Relaxed point defects in SrGa2O4 (P21/c)

Each is one defect in a periodic cell, named by the atoms that it adds and removes. Nearby atoms may have rearranged, and its site needn't be the most stable one. Unless it was free, the lattice is the bulk crystal's, which may come from another functional.

As in place of one O atom (AsGa32O63Sr16, atomic moments summing to 0.5 μB), loosely relaxed in r2SCAN:
112
Lattice="8.3873 -8.9895 0.0021 -8.3873 -8.9895 -0.0021 -7.6436 0 -10.6633" pbc="T T T"
O -13.979 -9.865 -10.207
O -5.493 -9.722 -10.232
O -5.759 -3.939 -10.199
O -5.639 -12.656 -10.133
O -11.927 -5.87 -9.961
O -6.407 -6.788 -9.887
O -3.516 -6.013 -9.9
As -6.991 -15.509 -9.736
Ga -10.177 -14.392 -9.555
Ga -10.216 -5.323 -9.506
Ga -5.203 -5.505 -9.375
Ga -5.128 -14.237 -9.26
Sr -7.707 -11.551 -9.285
Ga -9.593 -8.406 -9.264
Sr -7.717 -2.718 -9.339
Ga -6.267 -8.46 -9.153
Ga -1.22 -8.491 -9.227
Sr -12.212 -11.394 -9.067
Sr -3.815 -11.269 -9.08
Ga -6.386 -17.658 -9.049
O -7.964 -9.09 -8.742
O -10.04 -12.814 -8.577
O -1.686 -12.711 -8.581
O 0.304 -9.359 -8.616
O -1.227 -6.784 -8.45
O -9.677 -6.733 -8.453
O -10.775 -9.512 -8.375
O -2.515 -9.385 -8.26
O -4.852 -5.054 -7.612
O -5.917 -2.284 -7.568
O -4.64 -13.779 -7.527
O -5.959 -11.179 -7.52
O -5.521 -17.346 -7.421
O -5.545 -8.214 -7.447
O -7.582 -13.626 -7.179
O -7.67 -4.609 -7.249
Sr -3.42 -15.893 -7.005
Sr -3.373 -6.912 -6.978
Ga -9.313 -13.028 -6.866
Ga -0.992 -12.975 -6.867
Ga -5.981 -12.836 -6.672
Sr -7.91 -7.081 -6.676
Ga -6.022 -3.939 -6.745
Ga -10.389 -10.005 -6.624
Ga -2.048 -9.968 -6.559
Sr 0.464 -7.136 -6.578
Ga -5.408 -9.783 -6.467
Ga -5.368 -0.924 -6.448
O -9.202 -11.33 -6.175
O -0.918 -11.324 -6.086
O -3.668 -1.503 -5.997
O -1.769 -14.297 -5.854
O -3.734 -10.351 -5.93
O -9.813 -8.439 -5.796
O -1.693 -5.33 -5.794
O -1.43 -8.431 -5.709
O -5.84 -12.677 -4.851
O 2.103 -9.615 -4.865
O -6.29 -9.526 -4.858
O -5.775 -3.727 -4.942
O -4.025 -16.599 -4.721
O -4 -7.478 -4.572
O -6.89 -6.676 -4.39
O 1.55 -6.702 -4.426
Ga -2.343 -17.158 -4.216
Ga -1.649 -14.004 -4.055
Ga -2.317 -8.13 -4.125
Ga 2.715 -8.062 -4.04
Ga -5.674 -8.002 -3.999
Ga -1.548 -5.095 -3.975
Sr -8.18 -10.909 -3.923
Sr 0.152 -10.875 -3.892
Ga -6.6 -4.925 -3.869
Ga 1.781 -4.986 -3.817
Sr -4.281 -11.061 -3.653
Sr -4.242 -2.134 -3.666
O 0.033 -13.374 -3.533
O 0.07 -4.404 -3.395
O -1.833 -15.683 -3.24
O -2.19 -0.709 -3.188
O -2.714 -12.843 -3.137
O -2.204 -9.683 -3.135
O -1.683 -6.737 -3.108
O -2.725 -3.987 -3.099
O 3.12 -8.499 -2.289
O -6.377 -11.24 -2.195
O 2.009 -11.23 -2.219
O -5.341 -8.438 -2.22
O -5.867 -5.15 -2.16
O 2.56 -5.217 -2.135
O -8.121 -8.916 -1.986
Sr 0.133 -15.453 -1.946
O 0.295 -8.877 -1.914
Sr 4.599 -6.692 -1.564
Sr -3.782 -6.608 -1.615
Ga -1.403 -9.486 -1.467
Ga -1.421 -0.537 -1.495
Ga -6.509 -9.585 -1.354
Ga 1.927 -9.57 -1.382
Sr 0.168 -6.403 -1.438
Ga -2.37 -12.515 -1.341
Ga -2.33 -3.539 -1.342
Ga -5.728 -12.629 -1.179
Ga 2.685 -12.581 -1.167
O -1.121 -2.24 -0.89
O -4.042 -11.973 -0.769
O 4.394 -11.934 -0.817
O -1.185 -11.199 -0.831
O -1.87 -14.135 -0.603
O -1.747 -5.082 -0.478
O 6.13 -8.356 -0.371
O -2.188 -8.217 -0.407

As in place of one O atom (AsGa32O63Sr16, charge +2, atomic moments summing to 0.6 μB), loosely relaxed in r2SCAN:
112
Lattice="8.3873 -8.9895 0.0021 -8.3873 -8.9895 -0.0021 -7.6436 0 -10.6633" pbc="T T T"
O -5.239 -9.524 -10.31
O -5.598 -12.866 -10.183
O -13.916 -9.724 -10.23
O -5.912 -3.817 -10.174
O -3.761 -6.046 -9.953
O -6.444 -15.642 -9.909
O -11.853 -6.091 -9.858
Sr -7.934 -12.756 -9.736
O -6.558 -6.672 -9.706
Ga -10.167 -5.384 -9.484
Ga -2.107 -5.437 -9.486
Ga -5.119 -14.484 -9.379
Ga -9.51 -8.457 -9.258
Ga -1.229 -8.423 -9.304
Ga -5.351 -5.347 -9.306
Sr -7.829 -2.488 -9.252
Ga -6.261 -17.359 -9.223
Ga -5.98 -8.309 -9.19
Sr -3.839 -11.378 -9.043
Sr -12.276 -11.307 -8.969
O -7.736 -8.998 -8.667
O 0.447 -8.968 -8.726
O -10.245 -12.909 -8.45
O -1.78 -12.81 -8.507
O -2.228 -9.702 -8.46
O -9.547 -6.793 -8.458
O -1.448 -6.801 -8.43
O -10.603 -9.584 -8.337
As -7.476 -10.577 -7.751
O -5.419 -17.145 -7.582
O -4.813 -13.996 -7.592
O -4.891 -4.857 -7.574
O -6.056 -2.129 -7.534
O -5.386 -8.125 -7.44
O -7.686 -13.694 -7.299
O -7.71 -4.512 -7.244
Sr -3.279 -15.914 -7.052
Ga -9.394 -13.078 -6.808
Ga -1.046 -12.981 -6.804
Sr -3.449 -6.71 -6.793
Ga -2.156 -10.034 -6.655
Sr 0.32 -7.299 -6.683
Sr -7.827 -6.953 -6.676
Ga -6.111 -3.78 -6.699
Ga 2.955 -9.694 -6.557
Ga -10.398 -10.03 -6.547
Ga -5.543 -9.734 -6.493
Ga -6.106 -13.723 -6.365
O -3.917 -10.605 -6.359
O -3.77 -1.401 -6.101
O -1.047 -11.338 -5.996
O -9.447 -11.479 -5.901
O -1.71 -14.34 -5.756
O -9.68 -8.504 -5.764
O -1.641 -8.482 -5.791
O -1.618 -5.424 -5.702
O 1.916 -9.239 -5.082
O 1.938 -6.248 -4.953
O -6.014 -12.568 -4.938
O -5.967 -3.58 -4.877
O -3.882 -16.59 -4.774
O -6.112 -9.496 -4.754
O -3.943 -7.406 -4.447
O -6.829 -6.614 -4.435
Ga -10.604 -8.158 -4.194
Ga 2.78 -7.832 -4.235
Ga -2.29 -8.167 -4.09
Ga -1.579 -14.08 -3.942
Sr -4.219 -11.163 -3.883
Sr -8.116 -10.854 -3.896
Sr 0.281 -10.86 -3.94
Ga -5.634 -7.915 -3.926
Ga -1.533 -5.129 -3.897
Ga -6.649 -4.901 -3.796
Sr -4.136 -2.195 -3.794
Ga 1.749 -4.826 -3.701
O 0.015 -13.353 -3.332
O 0.037 -4.384 -3.267
O -2.186 -0.731 -3.194
O -1.687 -15.754 -3.126
O -2.862 -13.067 -3.064
O -2.213 -9.753 -3.144
O -1.544 -6.814 -3.102
O -2.768 -4.077 -3.036
O 2.949 -8.222 -2.443
O -6.202 -11.22 -2.234
O 2.198 -11.151 -2.235
O -5.371 -8.283 -2.138
O 2.518 -5.2 -2.088
O -5.814 -5.139 -2.148
O -8.078 -8.966 -1.996
O 0.305 -8.966 -1.933
Sr 0.221 -15.526 -1.563
Sr -3.712 -6.597 -1.607
Sr 4.604 -6.64 -1.624
Ga -1.369 -9.602 -1.477
Ga 2.007 -9.478 -1.453
Ga -1.401 -0.536 -1.516
Ga -6.428 -9.575 -1.383
Ga -2.465 -12.583 -1.329
Sr 0.152 -6.462 -1.322
Ga -2.288 -3.556 -1.31
Ga 2.782 -12.564 -1.198
Ga -5.753 -12.608 -1.106
O -1.215 -11.321 -0.858
O -1.109 -2.229 -0.883
O 4.456 -12.003 -0.691
O -4.058 -12.163 -0.541
O 6.235 -8.239 -0.453
O -1.749 -5.124 -0.464
O -1.857 -14.137 -0.407
O -2.03 -8.275 -0.391

Fe in place of one Ga atom (FeGa31O64Sr16, charge +1, atomic moments summing to 3.8 μB), relaxed in r2SCAN:
112
Lattice="8.3873 -8.9895 0.0021 -8.3873 -8.9895 -0.0021 -7.6436 0 -10.6633" pbc="T T T"
O -5.426 -9.71 -10.269
O -5.853 -12.896 -10.218
O -13.892 -9.772 -10.241
O -5.867 -3.923 -10.228
O -11.981 -5.949 -9.968
O -3.597 -5.944 -9.963
O -6.451 -15.78 -9.843
O -6.455 -6.789 -9.831
Ga -10.289 -5.359 -9.492
Ga -1.907 -5.334 -9.499
Ga -5.271 -14.455 -9.378
Ga -5.276 -5.465 -9.366
Sr -7.794 -11.603 -9.266
Ga -9.598 -8.427 -9.267
Ga -1.212 -8.408 -9.278
Sr -7.78 -2.588 -9.261
Ga -6.264 -17.476 -9.175
Ga -6.259 -8.49 -9.172
Sr -12.267 -11.361 -9.083
Sr -3.86 -11.348 -9.076
O -7.958 -9.119 -8.762
O 0.422 -9.088 -8.736
O -10.175 -12.754 -8.522
O -1.785 -12.772 -8.525
O -1.327 -6.74 -8.463
O -10.779 -9.531 -8.37
O -2.378 -9.518 -8.387
O -9.718 -6.761 -8.441
O -4.904 -14.012 -7.616
O -5.956 -11.227 -7.571
O -4.889 -4.997 -7.613
O -5.519 -17.237 -7.471
O -5.505 -8.263 -7.481
O -5.961 -2.236 -7.522
O -7.708 -13.554 -7.252
O -7.704 -4.6 -7.26
Sr -3.412 -15.834 -6.941
Sr -3.417 -6.868 -6.945
Ga -9.42 -12.977 -6.829
Ga -1.024 -12.986 -6.834
Sr 0.476 -7.064 -6.791
Ga -6.061 -12.884 -6.736
Sr -7.883 -7.083 -6.739
Ga -6.077 -3.914 -6.715
Ga -2.008 -9.957 -6.624
Ga -10.438 -9.944 -6.598
Ga -5.386 -9.835 -6.507
Ga -5.423 -0.82 -6.499
O -0.841 -11.294 -6.151
O -9.306 -11.293 -6.103
O -3.691 -10.414 -6.028
O -3.739 -1.295 -5.924
O -1.789 -14.262 -5.758
O -9.875 -8.358 -5.788
O -1.405 -8.404 -5.788
O -1.772 -5.295 -5.773
O -5.823 -12.702 -4.922
O -6.258 -9.576 -4.895
O 2.078 -9.483 -4.851
O -5.878 -3.696 -4.903
O 1.763 -6.696 -4.655
O -3.957 -7.535 -4.61
O -6.804 -6.687 -4.535
O -3.973 -16.4 -4.444
Ga -2.262 -8.145 -4.172
Ga -2.217 -17.129 -4.12
Ga -5.648 -8.028 -4.054
Fe 2.79 -8.018 -4.037
Ga -1.559 -5.108 -3.962
Ga -1.572 -14.054 -3.949
Sr -8.15 -10.943 -3.925
Sr 0.177 -10.932 -3.923
Ga 1.836 -4.997 -3.853
Ga -6.625 -5 -3.841
Sr -4.234 -11.085 -3.707
Sr -4.228 -2.173 -3.674
O 0.112 -4.485 -3.455
O 0.061 -13.393 -3.398
O -2.123 -9.707 -3.183
O -2.155 -0.72 -3.174
O -1.668 -15.715 -3.104
O -2.736 -12.939 -3.063
O -1.666 -6.758 -3.115
O -2.671 -3.948 -3.073
O 3.2 -8.629 -2.404
O -5.261 -8.507 -2.3
O -6.345 -11.268 -2.218
O 2.012 -11.271 -2.232
O 2.543 -5.265 -2.154
O -5.85 -5.233 -2.158
O -8.069 -8.892 -1.932
O 0.349 -8.842 -1.916
Sr -3.778 -6.662 -1.619
Sr 4.648 -6.63 -1.595
Ga -1.363 -9.468 -1.496
Ga -1.373 -0.513 -1.485
Sr 0.142 -15.386 -1.394
Ga -6.442 -9.594 -1.397
Ga 1.926 -9.628 -1.402
Ga -2.365 -12.502 -1.298
Sr 0.093 -6.358 -1.348
Ga -2.375 -3.527 -1.29
Ga -5.743 -12.664 -1.179
Ga 2.631 -12.657 -1.178
O 4.318 -11.997 -0.775
O -1.186 -11.172 -0.832
O -1.193 -2.208 -0.814
O -4.058 -12.038 -0.725
O -1.797 -14.066 -0.459
O -1.814 -5.084 -0.454
O -2.143 -8.211 -0.417
O 6.227 -8.226 -0.43

Fe in place of one Ga atom (FeGa31O64Sr16, charge +3, atomic moments summing to 3.7 μB), loosely relaxed in r2SCAN:
112
Lattice="8.3873 -8.9895 0.0021 -8.3873 -8.9895 -0.0021 -7.6436 0 -10.6633" pbc="T T T"
O -13.895 -9.754 -10.265
O -5.43 -9.674 -10.283
O -5.781 -12.872 -10.199
O -5.815 -3.891 -10.192
O -6.468 -15.762 -9.865
O -6.467 -6.762 -9.866
O -11.971 -6.006 -9.853
O -3.59 -5.969 -9.853
Ga -10.273 -5.339 -9.493
Ga -1.89 -5.312 -9.477
Ga -5.276 -14.456 -9.354
Ga -9.567 -8.415 -9.26
Ga -1.194 -8.393 -9.262
Ga -5.292 -5.453 -9.336
Sr -7.743 -2.595 -9.273
Ga -6.281 -17.463 -9.206
Sr -7.738 -11.609 -9.235
Sr -3.81 -11.28 -9.193
Ga -6.283 -8.454 -9.194
Sr -12.237 -11.323 -9.12
O -7.947 -9.146 -8.756
O 0.422 -9.101 -8.725
O -10.16 -12.722 -8.53
O -1.799 -12.738 -8.548
O -9.634 -6.731 -8.471
O -1.27 -6.719 -8.464
O -10.796 -9.459 -8.354
O -2.407 -9.447 -8.33
O -4.972 -14.127 -7.56
O -4.942 -5.031 -7.564
O -5.509 -17.224 -7.51
O -5.76 -11.258 -7.533
O -5.545 -8.229 -7.501
O -5.944 -2.223 -7.519
O -7.729 -4.532 -7.259
O -7.695 -13.485 -7.24
Sr -3.362 -15.888 -7.068
Sr -3.407 -6.879 -7.051
Ga -1.068 -12.99 -6.852
Ga -9.427 -12.96 -6.83
Sr 0.547 -6.994 -6.836
Ga -6.023 -12.905 -6.702
Sr -7.863 -7.023 -6.745
Ga -6.088 -3.894 -6.695
Ga -10.408 -9.935 -6.609
Ga -1.942 -9.872 -6.607
Ga -5.341 -0.8 -6.57
Ga -5.479 -9.773 -6.51
O -9.296 -11.284 -6.099
O -1.009 -11.33 -6.068
O -3.708 -1.293 -5.928
O -1.81 -14.292 -5.787
O -3.7 -10 -5.848
O -9.859 -8.343 -5.79
O -1.785 -5.306 -5.808
O -1.244 -8.397 -5.736
O -5.768 -12.756 -4.888
O -6.392 -9.613 -4.919
O 2.142 -9.381 -4.891
O -5.936 -3.632 -4.88
O -3.953 -7.973 -4.818
O -6.648 -6.658 -4.601
O -4.056 -16.657 -4.529
O 1.699 -6.751 -4.541
Ga -2.181 -8.218 -4.162
Ga -10.561 -8.187 -4.123
Ga -5.715 -8.119 -4.064
Ga -1.604 -14.056 -3.982
Fe 2.754 -8.024 -4.015
Ga -1.593 -5.119 -3.999
Sr -8.245 -11.01 -3.876
Sr 0.147 -11.006 -3.904
Ga -6.607 -4.996 -3.835
Ga 1.841 -4.983 -3.793
Sr -4.202 -2.183 -3.688
Sr -4.249 -11.077 -3.617
O 0.053 -13.477 -3.393
O 0.095 -4.581 -3.441
O -2.101 -9.753 -3.155
O -1.805 -15.71 -3.127
O -2.704 -12.898 -3.083
O -1.878 -6.741 -3.135
O -2.584 -3.854 -3.136
O -2.165 -0.731 -3.147
O 3.151 -8.55 -2.395
O -5.249 -8.56 -2.342
O -6.388 -11.289 -2.216
O 2.018 -11.246 -2.244
O -5.834 -5.23 -2.154
O 2.559 -5.27 -2.117
O -8.08 -8.866 -1.961
O 0.331 -8.842 -1.967
Ga -1.351 -9.508 -1.469
Sr -3.835 -6.728 -1.481
Sr 4.633 -6.631 -1.487
Ga -1.366 -0.518 -1.466
Sr 0.09 -15.371 -1.397
Ga -6.476 -9.608 -1.414
Ga 1.88 -9.625 -1.397
Sr 0.027 -6.379 -1.362
Ga -2.35 -12.5 -1.307
Ga -2.354 -3.521 -1.33
Ga -5.74 -12.655 -1.162
Ga 2.643 -12.646 -1.191
O 4.336 -11.961 -0.857
O -4.048 -11.993 -0.776
O -1.136 -11.206 -0.812
O -1.157 -2.219 -0.826
O -1.841 -14.083 -0.471
O -1.872 -5.097 -0.491
O -2.111 -8.225 -0.413
O 6.22 -8.245 -0.409

Fe in place of one Ga atom (FeGa31O64Sr16, charge -3, atomic moments summing to 3.9 μB), loosely relaxed in r2SCAN:
112
Lattice="8.3873 -8.9895 0.0021 -8.3873 -8.9895 -0.0021 -7.6436 0 -10.6633" pbc="T T T"
O -5.897 -12.921 -10.203
O -13.85 -9.785 -10.235
O -5.524 -9.803 -10.212
O -5.874 -3.925 -10.244
O -3.612 -5.958 -10.045
O -12.01 -5.873 -10.042
O -6.474 -15.794 -9.785
O -6.486 -6.788 -9.83
Ga -10.318 -5.357 -9.484
Ga -1.921 -5.373 -9.545
Ga -5.272 -5.478 -9.396
Ga -5.284 -14.463 -9.344
Sr -7.793 -11.568 -9.273
Ga -9.647 -8.423 -9.252
Ga -1.22 -8.434 -9.294
Sr -7.773 -2.619 -9.257
Ga -6.253 -17.511 -9.16
Ga -6.279 -8.494 -9.17
Sr -12.266 -11.384 -9.071
Sr -3.883 -11.376 -9.053
O -7.991 -9.071 -8.709
O 0.416 -9.128 -8.75
O -10.191 -12.789 -8.557
O -1.774 -12.76 -8.521
O -1.354 -6.762 -8.471
O -10.768 -9.598 -8.378
O -2.4 -9.533 -8.39
O -9.813 -6.765 -8.405
O -4.854 -13.964 -7.603
O -5.972 -11.224 -7.568
O -4.85 -4.998 -7.647
O -5.928 -2.258 -7.563
O -5.501 -17.273 -7.474
O -5.505 -8.248 -7.477
O -7.699 -13.568 -7.342
O -7.676 -4.589 -7.292
Ga -9.414 -13.007 -6.87
Sr -3.409 -6.867 -6.936
Sr -3.49 -15.837 -6.752
Ga -1.004 -12.992 -6.829
Sr 0.505 -7.1 -6.795
Ga -6.084 -12.891 -6.722
Sr -7.914 -7.074 -6.745
Ga -6.036 -3.917 -6.717
Ga -10.422 -9.973 -6.591
Ga -2.01 -9.967 -6.622
Ga -5.396 -9.831 -6.508
Ga 2.936 -9.841 -6.441
O -9.253 -11.324 -6.144
O -0.844 -11.301 -6.136
O -3.7 -10.423 -6.024
O -3.721 -1.337 -5.936
O -1.719 -14.294 -5.751
O -9.785 -8.413 -5.789
O -1.43 -8.392 -5.807
O -1.773 -5.293 -5.773
O -5.93 -12.591 -4.912
O -6.245 -9.556 -4.886
O 1.982 -9.635 -4.898
O -5.808 -3.722 -4.905
O 1.724 -6.528 -4.846
O -3.943 -7.495 -4.597
O -6.794 -6.669 -4.564
O -3.815 -16.302 -4.372
Ga -2.245 -8.128 -4.166
Ga -2.178 -17.109 -4.127
Ga -5.64 -8.003 -4.052
Fe 2.736 -7.99 -4.084
Sr -8.128 -10.918 -3.962
Ga -1.587 -5.057 -3.955
Ga -1.542 -14.08 -3.928
Sr 0.2 -10.897 -3.905
Ga 1.758 -4.99 -3.901
Ga -6.608 -4.986 -3.841
Sr -4.239 -11.088 -3.7
Sr -4.289 -2.004 -3.62
O 0.082 -13.362 -3.397
O 0.054 -4.403 -3.391
O -2.125 -9.697 -3.179
O -2.048 -0.741 -3.204
O -1.512 -15.734 -3.077
O -2.738 -12.95 -3.084
O -1.653 -6.731 -3.117
O -2.772 -3.964 -3.051
O 3.302 -8.738 -2.308
O -5.22 -8.502 -2.303
O 1.966 -11.298 -2.185
O -6.345 -11.243 -2.23
O 2.5 -5.242 -2.188
O -5.867 -5.259 -2.139
O -8.028 -8.856 -1.884
O 0.341 -8.846 -1.849
Sr 4.597 -6.716 -1.74
Sr -3.762 -6.621 -1.648
Ga -1.372 -9.467 -1.472
Ga -1.341 -0.505 -1.49
Sr 0.173 -15.359 -1.356
Ga -6.407 -9.582 -1.387
Ga 1.986 -9.6 -1.387
Sr 0.142 -6.361 -1.397
Ga -2.378 -12.518 -1.309
Ga -2.385 -3.521 -1.283
Ga -5.757 -12.663 -1.205
Ga 2.621 -12.671 -1.154
O -4.072 -12.016 -0.755
O -1.215 -11.178 -0.815
O -1.19 -2.204 -0.797
O 4.307 -11.992 -0.734
O -1.777 -14.071 -0.478
O -2.199 -8.213 -0.408
O 6.234 -8.22 -0.442
O -1.798 -5.085 -0.44

Fe in place of one Ga atom (FeGa31O64Sr16, charge -2, atomic moments summing to 4.4 μB), loosely relaxed in r2SCAN:
112
Lattice="8.3873 -8.9895 0.0021 -8.3873 -8.9895 -0.0021 -7.6436 0 -10.6633" pbc="T T T"
O -5.892 -12.924 -10.204
O -13.855 -9.779 -10.238
O -5.513 -9.79 -10.219
O -5.873 -3.924 -10.245
O -12.005 -5.886 -10.031
O -3.61 -5.946 -10.047
O -6.466 -15.793 -9.791
O -6.474 -6.791 -9.832
Ga -10.317 -5.359 -9.483
Ga -1.921 -5.37 -9.542
Ga -5.27 -5.474 -9.397
Ga -5.28 -14.464 -9.348
Sr -7.792 -11.573 -9.273
Ga -9.64 -8.422 -9.252
Ga -1.217 -8.429 -9.293
Sr -7.774 -2.614 -9.256
Ga -6.254 -17.507 -9.16
Ga -6.276 -8.495 -9.171
Sr -12.267 -11.377 -9.072
Sr -3.883 -11.371 -9.062
O 0.417 -9.123 -8.753
O -7.985 -9.074 -8.718
O -10.194 -12.792 -8.548
O -1.781 -12.767 -8.516
O -1.354 -6.76 -8.47
O -10.761 -9.595 -8.381
O -2.389 -9.536 -8.394
O -9.803 -6.765 -8.409
O -4.867 -13.974 -7.604
O -5.97 -11.227 -7.564
O -4.866 -5.006 -7.644
O -5.929 -2.256 -7.559
O -5.499 -17.277 -7.478
O -5.501 -8.255 -7.48
O -7.704 -13.566 -7.328
O -7.682 -4.587 -7.28
Ga -9.416 -13.002 -6.863
Sr -3.409 -6.86 -6.931
Ga -1.008 -12.988 -6.827
Sr 0.512 -7.101 -6.785
Sr -3.492 -15.839 -6.749
Ga -6.084 -12.894 -6.723
Sr -7.916 -7.074 -6.741
Ga -6.041 -3.915 -6.718
Ga -10.423 -9.967 -6.592
Ga -2.011 -9.962 -6.625
Ga -5.393 -9.834 -6.509
Ga 2.938 -9.839 -6.44
O -9.256 -11.318 -6.146
O -0.848 -11.296 -6.142
O -3.697 -10.42 -6.026
O -3.72 -1.34 -5.943
O -9.793 -8.407 -5.789
O -1.433 -8.393 -5.804
O -1.777 -5.284 -5.766
O -1.729 -14.283 -5.75
O -5.919 -12.604 -4.914
O -6.24 -9.557 -4.888
O 1.989 -9.641 -4.894
O -5.802 -3.736 -4.908
O 1.71 -6.543 -4.827
O -3.943 -7.503 -4.593
O -6.788 -6.674 -4.559
O -3.828 -16.301 -4.379
Ga -2.244 -8.128 -4.164
Ga -2.194 -17.107 -4.13
Fe 2.735 -7.999 -4.09
Sr -8.132 -10.92 -3.96
Ga -5.638 -8.009 -4.049
Ga -1.579 -5.059 -3.951
Ga -1.544 -14.083 -3.928
Sr 0.203 -10.893 -3.907
Ga 1.764 -4.998 -3.9
Ga -6.609 -4.99 -3.841
Sr -4.237 -11.097 -3.702
Sr -4.292 -2.003 -3.628
O 0.083 -13.364 -3.411
O 0.061 -4.402 -3.4
O -2.127 -9.692 -3.175
O -2.054 -0.736 -3.206
O -1.518 -15.736 -3.081
O -2.726 -12.944 -3.081
O -1.653 -6.731 -3.118
O -2.758 -3.958 -3.053
O 3.303 -8.733 -2.315
O -5.235 -8.495 -2.297
O 1.964 -11.297 -2.182
O -6.345 -11.244 -2.229
O 2.505 -5.236 -2.187
O -5.866 -5.255 -2.142
O -8.038 -8.861 -1.882
O 0.344 -8.848 -1.847
Sr 4.59 -6.72 -1.742
Sr -3.761 -6.623 -1.645
Ga -1.367 -9.466 -1.473
Ga -1.351 -0.504 -1.493
Sr 0.166 -15.363 -1.358
Ga -6.417 -9.585 -1.389
Ga 1.991 -9.596 -1.394
Sr 0.15 -6.367 -1.403
Ga -2.378 -12.517 -1.306
Ga -2.386 -3.523 -1.284
Ga -5.754 -12.662 -1.204
Ga 2.617 -12.67 -1.157
O -4.071 -12.014 -0.755
O -1.22 -11.175 -0.813
O -1.206 -2.199 -0.793
O 4.306 -12.006 -0.737
O -1.776 -14.064 -0.471
O -2.188 -8.212 -0.407
O 6.235 -8.219 -0.44
O -1.797 -5.081 -0.436

Fe in place of one Ga atom (FeGa31O64Sr16, atomic moments summing to 4.8 μB), loosely relaxed in r2SCAN:
112
Lattice="8.3873 -8.9895 0.0021 -8.3873 -8.9895 -0.0021 -7.6436 0 -10.6633" pbc="T T T"
O -5.856 -12.903 -10.212
O -13.888 -9.775 -10.245
O -5.518 -9.791 -10.225
O -5.853 -3.913 -10.214
O -11.973 -5.932 -9.972
O -3.584 -5.938 -9.969
O -6.431 -15.792 -9.855
O -6.43 -6.804 -9.859
Ga -10.281 -5.342 -9.497
Ga -1.89 -5.347 -9.5
Ga -5.268 -14.458 -9.374
Ga -5.266 -5.47 -9.378
Sr -7.769 -11.575 -9.267
Ga -9.592 -8.402 -9.274
Ga -1.2 -8.406 -9.273
Sr -7.774 -2.596 -9.266
Ga -6.258 -17.485 -9.169
Ga -6.26 -8.492 -9.163
Sr -12.253 -11.352 -9.071
Sr -3.865 -11.353 -9.059
O -7.964 -9.088 -8.727
O 0.428 -9.1 -8.736
O -10.169 -12.764 -8.526
O -1.783 -12.76 -8.519
O -10.772 -9.505 -8.385
O -2.378 -9.509 -8.382
O -9.703 -6.739 -8.447
O -1.31 -6.742 -8.447
O -4.901 -14.022 -7.607
O -5.955 -11.239 -7.553
O -4.905 -5.036 -7.611
O -5.95 -2.257 -7.562
O -5.49 -17.266 -7.482
O -5.489 -8.27 -7.479
O -7.7 -13.588 -7.274
O -7.703 -4.595 -7.268
Sr -3.403 -15.861 -6.939
Sr -3.402 -6.863 -6.94
Ga -9.401 -12.988 -6.839
Ga -1.018 -12.985 -6.831
Ga -6.071 -12.902 -6.726
Sr -7.878 -7.079 -6.737
Sr 0.508 -7.085 -6.734
Ga -6.069 -3.915 -6.724
Ga -10.389 -9.965 -6.628
Ga -2.004 -9.96 -6.62
Ga -5.379 -9.841 -6.502
Ga -5.375 -0.861 -6.509
O -9.217 -11.295 -6.159
O -0.84 -11.295 -6.144
O -3.686 -10.434 -6.031
O -3.682 -1.449 -6.034
O -1.774 -14.27 -5.76
O -9.781 -8.415 -5.79
O -1.408 -8.408 -5.78
O -1.774 -5.275 -5.76
O -5.87 -12.687 -4.913
O -6.229 -9.568 -4.884
O 2.145 -9.599 -4.896
O -5.859 -3.718 -4.911
O -3.935 -16.56 -4.611
O -3.951 -7.524 -4.609
O -6.805 -6.685 -4.526
O 1.574 -6.647 -4.545
Ga -2.226 -17.138 -4.164
Ga -2.258 -8.139 -4.16
Ga -5.638 -8.016 -4.046
Fe 2.737 -8.021 -4.038
Ga -1.569 -14.066 -3.946
Sr -8.149 -10.885 -3.947
Sr 0.229 -10.896 -3.934
Ga -1.577 -5.074 -3.945
Ga -6.626 -4.993 -3.839
Ga 1.745 -4.968 -3.839
Sr -4.243 -11.115 -3.708
Sr -4.246 -2.115 -3.709
O 0.06 -13.377 -3.41
O 0.044 -4.37 -3.401
O -2.151 -9.71 -3.184
O -2.139 -0.728 -3.186
O -1.672 -15.731 -3.119
O -2.745 -12.961 -3.06
O -1.668 -6.74 -3.118
O -2.757 -3.976 -3.053
O -5.271 -8.468 -2.283
O 3.123 -8.484 -2.251
O -6.353 -11.236 -2.222
O 2.034 -11.242 -2.215
O 2.515 -5.213 -2.152
O -5.867 -5.22 -2.148
O -8.076 -8.876 -1.928
O 0.312 -8.882 -1.914
Sr -3.773 -6.624 -1.626
Sr 4.614 -6.629 -1.623
Ga -1.39 -9.49 -1.493
Ga -1.384 -0.501 -1.493
Sr 0.134 -15.386 -1.396
Ga -6.448 -9.572 -1.395
Ga 1.936 -9.584 -1.375
Sr 0.136 -6.395 -1.401
Ga -2.38 -12.514 -1.295
Ga -2.379 -3.522 -1.293
Ga -5.76 -12.633 -1.178
Ga 2.632 -12.638 -1.171
O -1.215 -11.182 -0.807
O -1.214 -2.192 -0.806
O -4.067 -12.008 -0.743
O 4.322 -12.012 -0.73
O -1.788 -14.068 -0.459
O -1.786 -5.075 -0.453
O -2.158 -8.211 -0.424
O 6.238 -8.209 -0.424
